Relaxed crystal structures

Ca4NiO5 (Pmma), relaxed in r2SCAN+U:
{"group": "Pmma", "cell": {"a": 9.409, "b": 3.292, "c": 16.43}, "sites": [["Ni", "2a", 0, 0, 0], ["Ni", "2f", 0.25, 0.5, 0.0951], ["Ca", "4i", 0.0049, 0, 0.1856], ["Ca", "4i", -0.0002, 0, 0.3953], ["Ca", "2f", 0.25, 0.5, 0.291], ["Ca", "2f", 0.25, 0.5, 0.5], ["Ca", "2f", 0.25, 0.5, 0.7097], ["Ca", "2f", 0.25, 0.5, 0.9164], ["O", "2e", 0.25, 0, 0.0136], ["O", "2e", 0.25, 0, 0.1859], ["O", "2e", 0.25, 0, 0.395], ["O", "2e", 0.25, 0, 0.6045], ["O", "2e", 0.25, 0, 0.8132], ["O", "4j", 0.0086, 0.5, 0.0842], ["O", "4j", 0.0011, 0.5, 0.2907], ["O", "2d", 0, 0.5, 0.5]]}

CaNi4O6 (Cmcm), relaxed in r2SCAN+U:
{"group": "Cmcm", "cell": {"a": 3.013, "b": 9.724, "c": 14.767}, "sites": [["Ca", "4c", 0, 0.1611, 0.25], ["Ni", "8f", 0, 0.0884, 0.6315], ["Ni", "8f", 0, 0.3621, 0.5417], ["O", "4a", 0, 0, 0], ["O", "4c", 0, 0.8336, 0.25], ["O", "8f", 0, 0.2749, 0.0781], ["O", "8f", 0, 0.4567, 0.653]]}

CaNiO2 (C2/c), relaxed in r2SCAN+U:
{"group": "C2/c", "cell": {"a": 8.906, "b": 8.906, "c": 10.149, "beta": 116.83}, "sites": [["Ni", "8f", 0.9363, 0.1238, 0.8696], ["Ni", "8f", 0.1861, 0.1222, 0.3778], ["Ca", "8f", 0.4401, 0.1352, 0.8757], ["Ca", "8f", 0.6971, 0.1203, 0.3766], ["O", "8f", 0.0489, 0.1094, 0.126], ["O", "8f", 0.2963, 0.1384, 0.6169], ["O", "8f", 0.5701, 0.1311, 0.1255], ["O", "8f", 0.826, 0.1172, 0.6336]]}

Ca4NiO5 (Pmmn), relaxed in r2SCAN+U:
{"group": "Pmmn", "origin": 2, "cell": {"a": 14.089, "b": 3.297, "c": 16.42}, "sites": [["Ni", "4f", 0.0811, 0.25, 0.0495], ["Ni", "2b", 0.25, 0.75, 0.1451], ["Ca", "4f", 0.088, 0.25, 0.237], ["Ca", "4f", 0.0835, 0.25, 0.4475], ["Ca", "4f", 0.0821, 0.25, 0.657], ["Ca", "4f", 0.0792, 0.25, 0.8642], ["Ca", "2b", 0.25, 0.75, 0.3429], ["Ca", "2b", 0.25, 0.75, 0.5524], ["Ca", "2b", 0.25, 0.75, 0.7608], ["Ca", "2b", 0.25, 0.75, 0.9671], ["O", "4f", 0.9098, 0.25, 0.8652], ["O", "4f", 0.9155, 0.25, 0.6574], ["O", "4f", 0.9169, 0.25, 0.4478], ["O", "4f", 0.9188, 0.25, 0.2388], ["O", "4f", 0.9234, 0.25, 0.0355], ["O", "2a", 0.25, 0.25, 0.0638], ["O", "2a", 0.25, 0.25, 0.2376], ["O", "2a", 0.25, 0.25, 0.4472], ["O", "2a", 0.25, 0.25, 0.6566], ["O", "2a", 0.25, 0.25, 0.8637]]}

Ca4NiO5 (Pmc21), relaxed in HSE06:
{"group": "Pmc2_1", "cell": {"a": 3.291, "b": 16.423, "c": 9.438}, "sites": [["Ca", "2a", 0, 0.0001, 0], ["Ca", "2a", 0, 0.209, 0.4995], ["Ca", "2a", 0, 0.2098, 0.0005], ["Ca", "2a", 0, 0.4164, 0.9975], ["Ca", "2b", 0.5, 0.1044, 0.7503], ["Ca", "2b", 0.5, 0.1051, 0.2497], ["Ca", "2b", 0.5, 0.3133, 0.7451], ["Ca", "2b", 0.5, 0.3158, 0.2553], ["Ni", "2a", 0, 0.405, 0.5042], ["Ni", "2b", 0.5, 0.499, 0.7376], ["O", "2a", 0, 0.0003, 0.25], ["O", "2a", 0, 0.2088, 0.7487], ["O", "2a", 0, 0.2099, 0.2512], ["O", "2a", 0, 0.4145, 0.7406], ["O", "2a", 0, 0.4174, 0.2579], ["O", "2b", 0.5, 0.1046, 0.0001], ["O", "2b", 0.5, 0.105, 0.4999], ["O", "2b", 0.5, 0.3134, 0.9992], ["O", "2b", 0.5, 0.3145, 0.5], ["O", "2b", 0.5, 0.4863, 0.5133]]}
